Relaxed structures: amorphous Ge29Se45.4S25.6

A learned potential made each cell by melting and quenching, and set its density. DFT then relaxed only the atoms.

A cell of the glass (Ge23S20Se36), relaxed in r2SCAN-D3:
79
Lattice="13.6554 0 0 0 13.6554 0 0 0 13.6554" pbc="T T T"
S 1.022 5.855 0.404
S 9.546 0.614 0.535
S 9.485 7.732 0.502
Ge 9.223 9.912 0.729
Ge 7.44 1.319 0.811
Ge 6.04 8.207 1.005
Ge 3.158 5.957 1.12
Se 6.918 10.386 1.249
Se 7.126 3.557 1.452
Se 3.758 8.242 1.636
Se 3.77 2.49 2.329
Se 10.699 5.053 2.265
Se 13.542 1.087 2.353
S 6.667 13.611 2.381
S 6.828 6.648 2.493
Ge 10.062 7.277 2.617
Se 10.327 10.729 2.694
S 3.217 12.871 2.846
Se 3.702 4.737 3.059
Ge 2.148 0.956 3.253
Se 11.65 8.885 3.323
S 0.515 4.63 3.617
Se 7.888 3.341 3.659
S 8.117 7.575 3.751
Ge 6.989 1.193 4.192
Ge 12.009 4.559 4.185
Ge 13.093 1.137 4.637
Se 1.725 8.264 4.688
Se 11.195 2.518 5.014
S 8.581 0.016 5.229
Ge 0.709 6.164 5.209
Se 12.272 12.663 5.422
Se 1.537 1.632 5.523
Se 5.101 1.168 5.659
Se 12.061 6.266 5.822
Se 5.351 7.429 6.29
Se 9.246 9.153 6.366
S 5.658 11.043 6.472
Ge 2.851 7.741 6.698
S 2.088 5.663 6.931
Se 8.644 1.169 7.113
Ge 6.976 9.363 7.109
S 12.828 9.088 7.291
Ge 6.364 0.715 7.592
Ge 12.444 13.034 7.726
Se 7.611 5.068 7.815
Ge 10.825 9.565 8.203
S 0.951 12.666 8.163
Se 12.058 1.624 8.406
S 2.558 9.144 8.385
Se 5.733 12.173 8.36
Ge 6.095 6.735 8.537
Se 10.648 11.843 8.813
Ge 0.442 8.681 9.124
Se 5.469 2.003 9.364
Se 6.763 8.844 9.41
Se 9.02 4.661 9.673
Se 4.35 5.697 9.688
S 10.532 8.2 9.937
Se 1.494 0.032 10.069
Se 0.31 6.469 10.056
S 8.886 0.714 10.511
Ge 13.157 1.261 10.457
Se 13.602 10.406 10.682
Ge 7.106 1.9 11.065
Ge 11.62 9.363 11.545
Se 7.743 4.146 11.586
Se 13.378 3.235 11.752
Ge 4.353 6.801 11.798
S 2.786 8.403 11.945
S 12.018 13.585 11.861
Se 11.038 3.557 11.976
Ge 10.289 1.253 12.186
Ge 0.891 7.235 12.271
Se 6.456 7.704 12.339
Se 9.924 10.886 12.321
S 6.007 1.02 12.784
S 4.223 4.988 13.069
Se 12.565 8.052 13.268

A cell of the glass (Ge23S20Se36), relaxed in r2SCAN-D3:
79
Lattice="13.6554 0 0 0 13.6554 0 0 0 13.6554" pbc="T T T"
Se 12.951 13.516 0.043
Se 6.878 3.54 0.144
S 13.427 5.665 0.273
Se 9.381 13.276 0.377
Ge 13.089 3.461 0.481
Ge 2.298 8.709 0.569
Se 3.444 10.747 0.996
Se 10.96 3.041 1.403
Se 3.584 6.89 1.383
Se 9.136 8.072 1.433
Ge 11.22 0.669 1.48
S 1.086 2.356 1.523
Se 7.302 1.95 1.823
S 0.578 8.985 1.935
S 11.564 10.702 2.137
Ge 1.958 10.483 2.829
Se 3.88 4.263 2.869
Se 7.53 7.216 2.886
Se 6.224 9.184 3.088
Ge 10.354 9.123 3.164
Ge 1.609 3.626 3.272
Se 1.057 12.587 3.312
Ge 4.225 7.996 3.418
S 0.292 5.364 3.688
Se 11.382 0.323 3.82
Se 6.878 3.085 3.833
Ge 12.49 11.897 3.783
S 4.771 2.708 4.246
Se 11.637 7.593 4.468
S 2.932 9.44 4.55
Se 4.688 6.22 4.926
Se 9.144 10.095 4.96
S 1.419 2.607 5.257
S 11.466 3.539 5.551
Ge 13.57 4.235 5.601
Se 12.893 10.955 5.917
Ge 11.166 9.34 5.972
S 5.712 7.685 6.397
Se 5.492 1.239 6.893
Se 7.664 4.416 7.084
Se 9.163 1.167 7.223
Se 9.947 12.619 7.318
Ge 11.237 2.327 7.408
Se 3.724 11.623 7.492
Se 0.424 5.397 7.588
S 10.324 6.792 7.806
S 12.9 0.926 7.89
Ge 6.264 6.178 7.892
S 10.987 8.715 8.106
Ge 6.119 3.071 8.299
Se 4.487 4.767 8.612
Ge 4.894 13.388 8.594
Ge 11.982 5.585 8.702
Se 2.418 8.295 8.691
Ge 11.537 13.168 9.009
Ge 3.987 10.001 9.232
Se 10.809 3.663 9.296
S 7.421 7.426 9.358
Se 6.824 12.342 9.425
Se 12.882 11.425 9.914
S 3.722 0.978 10.086
Se 7.23 2.397 10.284
Ge 5.847 8.675 10.312
S 12.363 6.638 10.63
S 10.487 0.524 10.699
Ge 2.621 7.325 10.84
S 2.071 5.174 10.939
Se 3.477 11.141 11.245
Ge 5.781 11.694 11.434
Ge 5.367 1.552 11.488
Se 11.276 10.691 11.462
S 4.676 7.272 11.623
Ge 0.005 5.192 11.749
Se 13.195 2.879 11.851
S 6.972 9.862 11.871
Se 1.12 8.537 12.213
Ge 11.048 12.861 12.413
Se 5.923 13.422 13.003
Se 4.681 3.205 13.07

A cell of the glass (Ge23S21Se36), relaxed in r2SCAN-D3:
80
Lattice="13.7103 0 0 0 13.7103 0 0 0 13.7103" pbc="T T T"
Se 0.746 3.187 0.225
Ge 9.347 6.555 0.175
Se 7.405 5.156 0.312
Ge 10.542 9.824 0.527
Ge 0.359 8.85 0.658
S 1.439 12.037 0.659
Ge 1.184 5.429 0.904
Se 3.566 5.598 0.928
Ge 3.605 7.94 0.92
S 8.741 8.559 0.918
Ge 9.141 3.709 1.046
Se 10.07 12.059 1.149
S 10.77 5.181 1.276
Se 5.447 10.685 1.559
S 5.523 8.502 1.866
Se 12.098 8.742 1.955
S 1.989 8.875 2.148
Se 12.132 1.612 2.463
Se 0.164 5.589 3.018
S 8.574 2.821 3.189
Se 10.209 11.999 3.467
Se 7.448 6.435 3.618
Se 1.04 3.53 3.974
Ge 12.022 13.476 4.032
Ge 10.764 2.481 4.14
Se 3.694 12.905 4.142
S 7.469 10.089 4.569
Se 0.355 12.53 4.587
Ge 8.573 4.651 4.665
Se 10.918 4.668 4.996
Ge 1.947 0.772 5.061
Se 5.734 13.255 5.244
Ge 7.926 8.052 5.314
Se 2.597 4.365 5.503
S 10.872 0.908 5.662
S 10.12 7.818 5.74
Ge 6.225 11.109 6.193
S 7.284 3.86 6.275
Se 4.369 9.711 6.347
Se 0.827 9.823 6.619
S 2.682 0.569 7.3
Ge 1.256 4.348 7.461
Se 7.093 7.543 7.488
S 13.431 2.692 7.604
Se 13.491 6.232 7.716
Ge 9.429 7.338 7.81
Se 7.503 11.425 8.218
Ge 8.294 4.04 8.287
Ge 1.034 8.159 8.304
Ge 0.913 0.991 8.502
S 10.107 5.315 8.466
Ge 0.794 11.103 8.632
S 13.186 12.906 8.595
Ge 4.079 9.721 8.693
S 3.157 7.69 8.919
S 10.499 8.882 8.967
Se 9.006 1.924 9.09
Se 2.947 4.166 9.085
Se 6.785 1.235 9.49
Se 6.368 4.763 9.499
Se 2.933 11.596 9.543
Ge 6.256 10.209 9.843
S 0.098 9.387 9.94
Se 1.535 1.259 10.827
Se 1.791 5.207 10.816
Se 7.285 8.341 10.943
Se 6.224 2.927 10.974
Se 11.959 3.257 10.98
Ge 9.639 8.614 10.993
S 5.966 11.752 11.46
Ge 0.58 3.29 11.577
Se 10.397 6.545 11.801
S 10.735 10.263 12.045
Se 3.61 8.813 12.411
Se 11.428 1.506 12.481
Ge 4.619 10.85 13.032
Se 9.259 1.984 13.096
S 0.382 6.946 13.145
Se 3.125 12.702 13.107
S 0.262 10.825 13.213

A cell of the glass (Ge23S20Se36), relaxed in r2SCAN-D3:
79
Lattice="13.6554 0 0 0 13.6554 0 0 0 13.6554" pbc="T T T"
Ge 1.104 6.593 0.257
Ge 4.494 7.189 0.277
Se 13.058 13.123 0.268
S 9.002 13.049 0.354
Se 0.578 4.268 0.663
Ge 7.888 8.689 0.915
Se 5.946 1.726 0.966
Se 4.558 4.973 1.11
Se 11.373 7.4 1.068
S 6.763 10.614 1.311
Se 3.566 8.438 2.084
S 9.044 3.288 2.278
S 1.994 6.899 2.324
Se 0.072 10.475 2.811
S 10.17 10.838 2.812
Ge 7.081 2.457 2.908
S 8.253 7.677 2.863
Se 11.392 0.38 2.969
Se 1.5 12.138 3.637
Ge 10.333 2.255 3.811
S 6.102 4.105 4.029
Ge 9.517 9.198 4.063
Se 7.417 0.534 4.219
Se 11.637 4.161 4.362
Ge 10.103 12.463 4.559
Se 11.386 8.028 4.931
Ge 12.836 9.961 4.984
Se 0.41 1.549 5.165
Se 4.541 10.32 5.24
S 4.138 1.019 5.331
S 2.962 4.504 5.378
Ge 4.721 3.158 5.481
S 7.881 10.033 5.466
Se 8.883 1.709 5.643
Ge 2.332 10.998 5.577
S 1.026 9.248 6.082
Se 11.915 11.717 6.142
Ge 12.859 3.293 6.176
S 5.867 7.051 6.307
Ge 2.237 0.983 6.575
Se 9.231 5.308 6.773
Ge 4.384 8.77 7.181
Se 0.073 5.215 7.275
Ge 2.254 4.356 7.473
Se 2.086 12.482 7.488
Se 5.862 3.319 7.552
S 11.495 2.273 7.688
Ge 8.062 10.16 7.685
Ge 5.468 5.61 7.863
Se 8.864 12.447 8.157
S 2.297 2.306 8.373
Ge 10.136 3.855 8.431
Se 9.861 8.855 8.626
Ge 9.107 6.655 8.699
Se 6.04 9.779 8.757
Se 3.363 5.818 8.973
Se 8.495 2.479 9.47
S 6.986 6.177 9.69
Se 10.661 5.512 10.079
Se 11.918 12.488 10.242
Ge 9.548 12.33 10.41
Ge 7.418 4.144 10.772
Se 12.573 2.617 11.31
S 5.401 3.412 11.334
Se 8.323 10.533 11.431
Se 4.186 11.513 11.688
Ge 11.969 0.407 12.027
Se 9.375 0.59 12.187
Se 2.736 7.199 12.286
S 5.636 13.047 12.331
Se 8.323 4.501 12.894
S 0.548 11.478 12.857
S 6.497 7.693 13.07
Ge 7.315 11.808 13.189
Se 12.175 3.894 13.266
S 13.059 7.897 13.316
Se 9.905 8.761 13.291
Ge 6.082 3.779 13.45
Se 2.619 11.253 13.49

A cell of the glass (Ge23S20Se36), relaxed in r2SCAN-D3:
79
Lattice="13.6554 0 0 0 13.6554 0 0 0 13.6554" pbc="T T T"
S 6.201 4.024 0.062
Se 12.055 13.373 0.17
Se 4.209 8.757 0.584
Ge 0.146 5.282 0.826
Se 2.473 5.616 1.098
Ge 7.841 3.009 1.181
S 0.981 10.647 1.247
Ge 0.588 12.831 1.248
Se 9.577 4.606 1.443
Ge 10.135 0.301 1.655
S 12.51 6.876 1.684
Se 3.529 2.635 2.072
S 13.399 3.489 2.09
Se 9.51 11.718 2.122
Se 4.337 12.329 2.053
Ge 3.251 0.503 3.085
S 7.188 2.082 3.077
Se 0.917 13.637 3.446
S 10.821 1.33 3.473
Se 9.5 4.875 3.767
Se 13.301 6.875 3.75
Ge 13.533 4.514 4.065
Ge 9.068 2.568 4.179
Se 5.315 8.815 4.945
S 4.075 1.231 5.036
Se 1.946 4.215 5.229
Se 13.552 9.93 5.204
S 6.772 12.46 5.158
S 12.215 3.515 5.572
S 8.83 9.613 5.732
Se 6.264 6.876 5.822
Ge 4.955 13.213 6.208
Se 3.198 11.648 6.271
Se 13.077 11.87 6.424
Se 8.717 2.164 6.47
Se 6.977 3.786 6.549
S 10.147 6.45 6.634
Ge 0.404 3.456 6.841
Ge 8.297 7.728 6.776
Se 0.182 8.235 6.824
Ge 7.865 11.348 6.8
S 2.261 7.458 6.867
Ge 4.55 9.83 6.944
Ge 11.308 10.735 7.747
Se 9.56 12.622 7.725
S 0.671 1.449 7.787
Ge 5.665 2.817 8.267
S 3.403 8.431 8.267
Se 5.452 0.455 8.37
Se 3.745 4.225 8.41
Se 6.271 10.558 8.404
Se 12.235 1.406 8.498
Se 0.091 4.972 8.672
Ge 10.123 6.407 8.886
Se 8.047 7.51 9.158
Ge 12.244 3.473 9.719
Se 9.991 4.218 9.804
Se 11.93 7.571 9.878
Se 12.417 11.344 9.969
Se 6.522 3.295 10.444
Ge 4.409 4.341 10.697
Se 8.776 10.007 10.744
Ge 11.132 9.625 10.799
S 4.702 6.413 11.508
Se 9.049 12.103 11.837
Se 12.901 2.99 11.956
S 3.016 3.24 12.032
Se 1.367 8.274 12.004
S 3.39 11.456 11.983
S 12.935 5.176 12.444
S 5.296 0.647 12.769
Ge 3.142 7.037 13.001
Se 11.522 9.391 13.193
Ge 2.409 9.959 13.296
S 1.683 0.425 13.442
Se 8.948 1.35 13.537
Ge 3.666 13.02 13.519
Ge 4.503 2.559 13.576
Ge 10.426 11.37 13.612

A cell of the glass (Ge23S20Se36), relaxed in r2SCAN-D3:
79
Lattice="13.6554 0 0 0 13.6554 0 0 0 13.6554" pbc="T T T"
Se 11.378 9.043 0.493
Ge 9.09 4.164 0.569
Se 4.067 7.662 0.717
S 7.86 2.313 0.84
Se 11.42 3.714 0.751
Se 3.208 4.374 1.041
S 1.945 0.621 1.199
Se 1.571 10.159 1.183
Se 7.658 9.197 1.255
Se 12.435 12.705 1.296
Se 4.096 0.479 1.604
Se 8.307 5.789 2.095
Ge 13.069 9.188 2.122
Ge 1.061 12.447 2.08
S 13.469 7.045 2.53
Se 4.912 4.196 2.669
Ge 8.198 2.167 3.01
S 4.887 10.944 2.975
Ge 6.672 9.611 3.348
Ge 2.851 10.155 3.331
Se 10.225 0.978 3.387
Ge 4.638 1.934 3.427
Se 8.248 4.351 3.984
Se 12.269 10.412 3.961
Se 6.63 0.794 4.063
S 1.85 11.995 4.136
Ge 0.958 6.946 4.448
Se 3.051 8.109 4.422
Se 8.26 10.921 4.531
Se 11.638 4.608 4.665
S 1.714 4.863 4.691
Se 6.457 7.841 4.921
Ge 11.088 2.345 5.077
S 13.197 1.626 5.327
Se 3.185 1.871 5.279
Se 10.103 7.453 5.433
Ge 13.614 3.809 5.706
Ge 11.938 8.878 5.759
Ge 8.339 8.959 5.868
S 13.595 7.497 6.339
Se 5.102 12.085 6.501
S 9.643 2.678 6.767
Ge 4.146 0.549 7.004
Se 11.64 10.576 7.368
S 8.83 12.765 7.453
S 0.567 3.948 7.834
S 5.881 1.398 8.137
Ge 6.665 12.961 8.071
Ge 9.789 0.987 8.216
Se 8.023 9.181 8.197
S 2.321 0.388 8.251
Se 12.056 0.466 8.657
Ge 10.294 9.366 8.932
S 11.275 7.347 9.018
Ge 13.012 2.6 9.2
Se 3.898 3.796 9.378
S 3.94 9.04 9.411
S 11.44 4.092 9.726
S 3.023 10.835 9.841
Ge 2.881 1.858 9.888
S 6.653 11.867 10.026
Se 8.598 1.551 10.174
Se 3 7.266 10.345
Ge 4.615 12.041 10.939
Se 0.75 2.029 11.01
Se 12.27 7.247 10.975
Se 10.09 10.583 10.968
Se 0.123 9.051 11.085
Ge 10.098 3.082 11.16
Se 4.099 0.589 11.582
Se 6.497 7.671 11.719
Se 8.739 4.845 12.001
Ge 4.386 6.621 12.239
Ge 12.118 10.27 12.242
S 4.054 4.385 12.647
Se 11.23 1.924 12.913
S 12.971 12.307 12.852
Se 4.965 11.304 13.183
Ge 5.761 9.073 13.466
